Relaxed surfaces of Bi14SO24 (Cm)

Miller indices refer to the conventional cell with roughly a = 12.3 Å, b = 17.2 Å, c = 8.7 Å, beta = 134.9°. A slab's termination, or an adsorbate's site, needn't be the most stable one. Unless it was free, the lattice is the bulk crystal's, which may come from another functional.

A (010) slab (28 Bi, 48 O and 2 S atoms), relaxed in r2SCAN with the first 46 atoms held:
78
Lattice="8.7108 0 0 -0.0032 8.7259 0 0 0 31.5332" pbc="T T F"
S 5.934 0.119 11.454
O 4.443 0.25 11.454
Bi 1.383 2.33 11.454
Bi 4.328 4.357 11.454
Bi 8.051 5.312 11.454
Bi 2.356 7.327 11.454
O 6.28 7.393 11.454
O 6.475 0.762 12.671
O 2.918 3.239 12.783
O 0.287 3.72 12.802
O 3.43 5.892 12.788
O 0.747 6.374 12.812
O 1.877 0.429 13.563
O 6.205 4.8 13.568
Bi 1.808 4.823 14.155
Bi 3.633 1.376 14.357
Bi 7.157 3.051 14.408
Bi 5.318 6.571 14.37
Bi 0.095 8.257 14.39
O 2.542 2.604 15.67
O 8.408 4.185 15.662
O 4.078 5.499 15.678
O 1.206 7.009 15.653
O 8.435 1.136 15.855
O 5.563 2.646 15.88
O 6.896 6.967 15.863
O 4.051 8.548 15.871
Bi 4.452 3.894 17.144
Bi 2.8 7.414 17.126
Bi 0.965 2.208 17.163
Bi 7.986 5.739 17.176
Bi 6.165 0.46 17.378
O 1.851 0.437 17.965
O 6.23 4.792 17.97
O 7.787 1.529 18.745
O 5.104 2.011 18.721
O 4.641 8.083 18.731
O 7.272 7.601 18.751
O 2.118 5.125 18.862
Bi 3.697 0.949 20.079
O 1.926 3.03 20.079
Bi 6.713 2.964 20.079
S 1.577 4.482 20.079
O 0.086 4.613 20.079
Bi 5.737 6.693 20.079
Bi 8.682 8.72 20.079
O 1.187 2.911 7.512
O 4.329 4.988 7.462
O 7.72 5.27 7.646
O 2.038 7.319 7.63
Bi 2.741 1.794 8.28
Bi 2.396 5.288 8.251
Bi 7.876 3.298 8.385
Bi 5.844 6.035 8.434
Bi 0.24 7.91 8.435
O 1.356 0.702 9.408
O 6.206 4.505 9.763
O 2.983 3 10.02
O 0.264 3.762 10.13
O 3.399 5.882 10.113
O 0.583 6.667 10.077
O 6.502 0.744 10.243
O 2.145 5.107 21.29
O 7.756 1.519 21.42
O 4.618 8.125 21.404
O 4.94 2.304 21.456
O 7.336 7.363 21.513
O 1.852 0.142 21.77
O 5.71 5.065 22.125
Bi 1.49 1.672 23.1
Bi 4.597 3.547 23.098
Bi 3.519 7.661 23.148
Bi 6.753 0.926 23.282
Bi 7.095 6.157 23.253
O 3.366 0.907 23.888
O 6.395 2.956 23.904
O 5.541 7.274 24.022
O 8.686 0.625 24.071

A (22-1) slab (42 Bi, 72 O and 3 S atoms), relaxed in r2SCAN with the first 43 atoms held:
117
Lattice="10.6011 0 0 0.0124 12.3318 0 0 0 29.2051" pbc="T T F"
Bi 9.764 1.604 11.946
O 4.426 4.437 11.874
Bi 6.125 0.406 12.245
O 0.851 9.913 12.271
O 7.21 2.072 12.901
Bi 2.069 11.669 12.887
O 7.401 8.238 13.033
Bi 9.272 10.209 12.994
O 4.352 1.029 13.304
O 4.369 7.171 13.297
Bi 5.381 9.08 13.328
Bi 1.681 8.116 13.425
O 1.656 2.972 13.452
O 10.585 12.113 13.521
O 1.552 5.392 13.602
O 6.672 5.171 13.701
Bi 8.372 6.569 13.846
O 3.044 9.91 13.838
O 6.823 11.336 13.804
O 10.162 8.361 14.056
O 10.222 4.047 14.209
S 1.097 4.119 14.236
Bi 4.657 5.291 14.271
Bi 7.587 2.912 14.908
O 2.146 12.111 15.065
Bi 3.887 1.6 15.322
O 9.278 10.598 15.337
O 5.422 9.162 15.43
O 5.585 2.996 15.551
O 1.601 4.045 15.624
O 1.771 8.359 15.635
Bi 0.025 12.318 15.748
O 7.941 1.002 15.854
O 7.944 7.191 15.867
Bi 6.936 11.455 15.895
Bi 3.066 10.205 16.135
O 4.911 12.291 16.163
O 5.061 6.125 16.275
Bi 10.214 8.823 16.32
O 0.848 10.596 16.889
Bi 6.187 7.763 16.96
O 7.862 3.74 17.286
Bi 2.547 6.565 17.26
O 4.468 3.731 7.373
Bi 9.614 6.602 7.405
Bi 5.601 5.555 7.95
O 0.016 8.225 8.004
O 0.469 2.079 8.156
Bi 2.348 4.021 8.165
Bi 9.079 2.854 8.309
Bi 5.368 2.048 8.438
O 7.853 6.985 8.402
O 7.936 1.077 8.471
O 3.529 5.893 8.604
O 4.226 10.289 8.623
O 6.669 3.816 8.806
O 10.379 5.198 8.791
O 10.382 11.383 8.925
Bi 1.433 0.405 8.955
O 3.187 2.214 9.101
Bi 8.35 11.482 9.289
Bi 0.641 9.08 9.85
O 5.717 6.004 10.096
S 4.406 10.256 10.064
O 2.175 4.37 10.333
O 9.104 3.036 10.393
Bi 7.509 7.813 10.384
O 5.853 10.37 10.447
O 5.404 2.259 10.589
O 9.227 9.187 10.553
O 3.88 8.983 10.664
O 3.682 11.408 10.709
Bi 3.558 6.256 10.759
O 0.986 1.047 10.915
Bi 10.523 5.301 10.918
O 0.952 7.161 10.863
Bi 6.619 4.118 11.157
O 8.506 6.169 11.247
O 8.628 12.276 11.247
Bi 3.231 2.635 11.36
Bi 9.036 5.505 17.837
O 3.836 2.034 18.007
Bi 5.662 3.983 17.959
O 3.678 8.229 17.962
Bi 1.816 2.864 18.333
O 0.712 7.168 18.257
O 0.739 1.009 18.372
Bi 8.748 1.887 18.447
O 8.704 9.124 18.412
O 8.499 11.545 18.532
O 6.948 5.909 18.553
O 3.099 11.317 18.707
Bi 4.796 0.33 18.8
O 10.102 3.775 18.848
O 3.166 5.114 18.813
O 6.584 10.13 19
O 6.587 2.173 19.08
S 8.058 10.258 19.175
Bi 1.077 11.43 19.369
Bi 3.963 9.021 19.914
O 9.12 5.943 20.019
Bi 0.271 7.768 20.235
O 1.943 9.094 20.321
O 5.626 4.37 20.366
O 1.945 2.97 20.466
O 8.764 2.256 20.592
O 8.465 10.198 20.569
Bi 6.91 6.124 20.71
O 4.392 7.077 20.7
O 4.471 1.152 20.799
Bi 3.224 5.31 20.893
Bi 9.949 4.141 21.012
O 1.222 6.073 21.018
Bi 6.683 2.631 21.224
O 1.67 12.286 21.223
Bi 2.721 1.539 21.822
O 7.84 4.457 21.781

A (20-1) slab (28 Bi, 48 O and 2 S atoms), relaxed in r2SCAN with the first 30 atoms held:
78
Lattice="10.6024 0 0 -3.4307 10.032 0 0 0 27.8011" pbc="T T F"
Bi 5.118 7.16 11.45
Bi 4.082 0.632 11.825
Bi -0.723 4.067 11.825
O 9.451 2.025 12.387
O 5.884 4.604 12.399
O 2.452 7.057 12.399
O -1.143 9.598 12.387
Bi 7.706 0.962 13.011
Bi -1.583 7.602 13.011
Bi 3.183 4.452 13.394
O 8.906 4.863 13.512
O 1.72 10 13.512
O 3.257 2.239 13.6
O 1.064 3.806 13.6
Bi 1.117 1.562 14.055
O 5.296 7.409 14.088
Bi 6.862 4.606 14.311
Bi 2.138 7.983 14.311
O 6.704 9.378 14.272
O 6.976 2.509 14.407
O 0.117 7.413 14.407
O 4.521 4.039 15.122
O 2.359 5.585 15.122
S 5.963 8.341 15.052
Bi 4.529 1.691 15.456
Bi 0.135 4.833 15.456
O 2.362 0.97 15.801
O 0.153 2.549 15.801
O 6.911 7.574 15.888
O 4.931 8.99 15.888
Bi 6.846 9.577 7.442
O 6.895 7.384 7.506
O 4.756 8.913 7.506
Bi 4.86 6.799 7.832
O 2.408 3.368 8.621
O 9.416 0.645 9.097
O -2.437 9.118 9.097
Bi 8.105 6.794 9.475
Bi 3.806 9.868 9.475
O 5.967 6.055 9.593
O 3.798 7.605 9.593
S 2.38 3.329 10.063
Bi 6.27 3.698 10.53
O 8.184 4.575 10.513
Bi 1.47 7.13 10.53
O 1.68 9.224 10.513
O 1.563 2.186 10.597
O 3.748 3.196 10.653
O 1.811 4.581 10.653
Bi 0.093 0.13 10.791
O 7.247 7.746 11.234
O 4.984 9.363 11.234
O 6.648 1.684 11.358
O -0.558 6.835 11.358
Bi 8.363 1.987 16.619
O 8.283 4.134 16.57
Bi -0.826 8.556 16.619
O 1.231 9.175 16.57
Bi 3.563 4.985 16.911
O 3.622 2.786 17.354
O 1.464 4.329 17.354
O 6.399 1.629 17.534
Bi 1.504 2.104 17.54
O -0.529 6.581 17.534
Bi 7.645 5.532 18.041
Bi 2.76 9.024 18.041
O 9.497 1.986 18.446
O 5.876 4.454 18.41
O 2.313 7.001 18.41
O -1.194 9.629 18.446
Bi 5.449 2.525 19.189
Bi 0.626 5.973 19.189
O 8.885 4.753 19.551
O 1.622 9.945 19.551
Bi 9.099 2.819 20.296
Bi -0.276 9.522 20.296
O 7.15 2.342 20.439
O -0.097 7.523 20.439
